Relaxed surfaces of ScHf2NaCd2S8 (P2221)

Miller indices refer to the conventional cell with roughly a = 7.8 Å, b = 7.7 Å, c = 10.8 Å. A slab's termination, or an adsorbate's site, needn't be the most stable one. Unless it was free, the lattice is the bulk crystal's, which may come from another functional.

A (100) slab (8 Cd, 8 Hf, 4 Na, 32 S and 4 Sc atoms), relaxed in r2SCAN+rVV10:
56
Lattice="7.6313 0 0 0 10.7267 0 0 0 30.4592" pbc="T T F"
Na 2.004 7.856 7.234
S 1.944 5.207 7.671
S 5.682 5.567 7.685
Hf 3.843 5.324 9.164
Sc 7.603 5.339 9.208
S 7.358 2.756 9.322
S 3.967 2.786 9.437
S 3.64 7.93 9.449
S 0.264 7.982 9.356
Cd 5.788 8.705 10.321
Cd 1.81 2.136 10.426
Hf 5.757 2.776 11.195
S 5.699 5.286 11.173
S 1.923 5.447 11.189
Hf 1.875 7.941 11.289
S 5.682 0.181 11.507
S 1.948 10.56 11.507
S 7.545 2.57 13.027
S 0.066 8.172 13.03
S 3.937 2.539 13.076
S 3.71 8.207 13.067
Sc 0.001 0.018 13.259
Hf 3.807 0.026 13.321
Cd 1.928 4.059 13.341
Cd 5.696 6.66 13.324
S 1.925 0.09 14.963
S 5.7 10.642 14.955
Na 5.776 2.684 15.229
Na 1.855 8.047 15.23
S 1.931 5.279 15.504
S 5.706 5.453 15.496
Cd 1.935 1.296 17.135
Hf 3.825 5.39 17.138
Cd 5.703 9.422 17.118
Sc 7.63 5.381 17.201
S 3.922 2.844 17.392
S 7.565 2.809 17.429
S 0.086 7.933 17.432
S 3.695 7.903 17.383
S 5.683 5.196 18.952
S 1.949 5.544 18.952
Hf 5.756 2.578 19.17
S 5.708 0.083 19.27
Hf 1.874 8.139 19.264
S 1.933 10.649 19.286
Cd 5.821 7.5 20.033
Cd 1.844 3.341 20.138
S 3.991 2.567 21.01
S 3.664 8.149 21.022
S 7.367 2.618 21.103
S 0.273 8.119 21.138
Sc 0.028 10.702 21.251
Hf 3.788 10.687 21.295
S 1.95 0.203 22.774
S 5.688 10.571 22.788
Na 5.628 2.493 23.225

A (100) slab (8 Cd, 8 Hf, 4 Na, 32 S and 4 Sc atoms), relaxed in r2SCAN+rVV10 with the first 22 atoms held:
56
Lattice="7.6313 0 0 0 10.7267 0 0 0 30.2064" pbc="T T F"
S 3.945 2.515 13.137
S 3.686 8.211 13.137
S 7.491 2.552 13.168
S 0.14 8.175 13.168
Sc 0 0 13.294
Hf 3.816 0 13.348
Cd 1.909 3.958 13.303
Cd 5.722 6.769 13.303
S 1.938 0.12 14.977
S 5.694 10.607 14.977
Na 5.712 2.682 15.23
Na 1.919 8.045 15.23
S 1.938 5.243 15.482
S 5.694 5.483 15.482
Hf 3.816 5.363 17.112
Cd 1.909 1.405 17.156
Sc 0 5.363 17.166
Cd 5.722 9.321 17.156
S 3.945 2.848 17.322
S 7.491 2.812 17.291
S 0.14 7.915 17.291
S 3.686 7.879 17.322
Na 5.69 2.922 7.363
Na 1.942 7.804 7.363
S 1.945 5.153 7.684
S 5.687 5.574 7.684
Hf 3.816 5.363 9.239
Sc 0 5.363 9.313
S 7.394 2.769 9.433
S 0.237 7.958 9.433
S 4.007 2.804 9.478
S 3.625 7.923 9.478
Cd 1.872 2.051 10.416
Cd 5.759 8.675 10.416
S 5.696 5.288 11.185
S 1.935 5.438 11.185
Hf 5.763 2.756 11.401
Hf 1.869 7.971 11.401
S 5.693 0.182 11.487
S 1.939 10.545 11.487
S 5.691 5.202 18.895
S 1.941 5.525 18.895
S 5.707 0.089 19.188
Hf 5.774 2.569 19.214
Hf 1.857 8.158 19.214
S 1.924 10.638 19.188
Cd 1.876 3.371 20.233
Cd 5.755 7.356 20.233
S 4.032 2.574 20.989
S 3.6 8.153 20.989
S 7.374 2.616 21.061
S 0.257 8.111 21.061
Sc 0 0 21.195
Hf 3.816 0 21.229
S 1.943 0.202 22.673
S 5.688 10.525 22.673

A (102) slab (12 Cd, 12 Hf, 6 Na, 48 S and 6 Sc atoms), relaxed in r2SCAN+rVV10 with the first 36 atoms held:
84
Lattice="7.6313 0 0 0 18.8162 0 0 0 28.2836" pbc="T T F"
S 1.939 12.553 11.765
S 5.693 3.349 11.906
Na 5.712 7.879 11.939
Cd 5.722 14.977 11.889
Na 1.919 17.287 11.939
Cd 5.722 0.782 11.988
S 5.693 12.41 11.971
S 1.939 3.206 12.112
Sc 0 4.76 13.038
S 7.491 9.647 13.007
S 3.945 9.694 12.995
Hf 3.816 4.804 13.069
S 0.14 0.091 13.22
S 3.686 0.096 13.268
S 1.938 6.211 13.899
Hf 1.856 1.647 14.142
S 5.694 6.075 14.096
Cd 1.909 8.734 14.085
Hf 5.775 11.055 14.142
Cd 1.909 13.375 14.198
S 5.694 16.035 14.187
S 1.938 15.898 14.384
S 3.686 3.197 15.015
S 0.14 3.202 15.063
Sc 0 17.349 15.245
Hf 3.816 17.305 15.215
S 3.945 12.416 15.289
S 7.491 12.462 15.277
S 1.939 0.087 16.171
Cd 5.722 2.512 16.296
Na 1.919 4.822 16.345
S 5.693 9.699 16.313
Na 5.712 14.23 16.345
Cd 5.722 7.132 16.394
S 5.693 18.761 16.377
S 1.939 9.556 16.519
S 5.679 16.18 7.413
Na 5.572 1.637 7.609
S 1.954 15.7 7.763
S 3.961 3.605 8.364
Cd 5.776 13.892 8.403
S 7.46 3.275 8.52
S 0.148 12.488 8.665
S 3.723 12.545 8.762
Sc 0.039 17.113 8.818
Hf 3.791 17.039 8.873
S 2.007 18.752 9.233
Cd 2.002 2.643 9.549
Hf 1.856 13.923 9.627
S 5.69 18.574 9.646
Hf 5.766 4.444 9.746
S 5.703 9.704 9.781
S 1.94 9.617 9.858
Cd 1.902 7.255 10.461
Hf 3.884 10.905 10.744
S 0.163 15.594 10.698
S 7.434 6.053 10.808
Sc 7.593 10.957 10.786
S 3.623 15.594 10.753
S 3.991 6.027 10.875
Sc 7.591 11.146 17.446
S 4.033 16.093 17.395
Hf 3.895 11.198 17.48
S 7.398 16.082 17.517
S 0.135 6.513 17.624
S 3.643 6.525 17.568
Cd 1.909 14.995 17.798
S 1.942 12.55 18.378
S 5.701 12.375 18.515
S 5.697 3.593 18.568
Hf 1.853 8.079 18.649
Hf 5.787 17.805 18.624
Cd 2.02 0.514 18.821
S 2.014 3.373 18.994
Hf 3.827 4.983 19.42
Sc 0.03 4.907 19.499
S 3.724 9.561 19.525
S 0.126 9.599 19.61
S 7.382 0.325 19.702
Cd 5.761 8.129 19.894
S 3.982 18.486 19.998
S 1.959 6.41 20.522
Na 1.965 11.275 20.778
S 5.683 5.899 20.924

A (001) slab (4 Cd, 4 Hf, 2 Na, 16 S and 2 Sc atoms), relaxed in r2SCAN+rVV10 with the first 14 atoms held:
28
Lattice="7.6313 0 0 0 7.7296 0 0 0 24.4466" pbc="T T F"
Cd 5.722 5.803 10.053
S 5.694 0.253 11.338
S 1.939 3.741 11.333
Sc 0 1.936 11.458
Hf 3.816 1.882 11.458
S 1.938 0.253 11.578
S 5.693 3.741 11.583
Cd 1.909 5.803 12.863
S 3.945 2.093 13.974
S 7.491 2.061 14.01
Na 5.712 0 14.14
Hf 5.775 3.865 14.14
S 3.945 5.637 14.306
S 7.491 5.668 14.27
S 3.896 5.269 8.288
Cd 5.699 3.285 8.424
S 0.143 5.489 8.501
Na 1.973 7.484 8.736
S 0.181 2 8.775
S 3.608 1.915 8.879
Hf 1.896 3.865 8.946
Cd 1.912 1.998 15.72
S 5.67 3.856 16.589
Hf 3.792 5.696 16.703
Sc 7.596 5.678 16.741
S 1.922 7.371 16.737
S 1.939 4.038 17.238
S 5.647 7.128 17.33
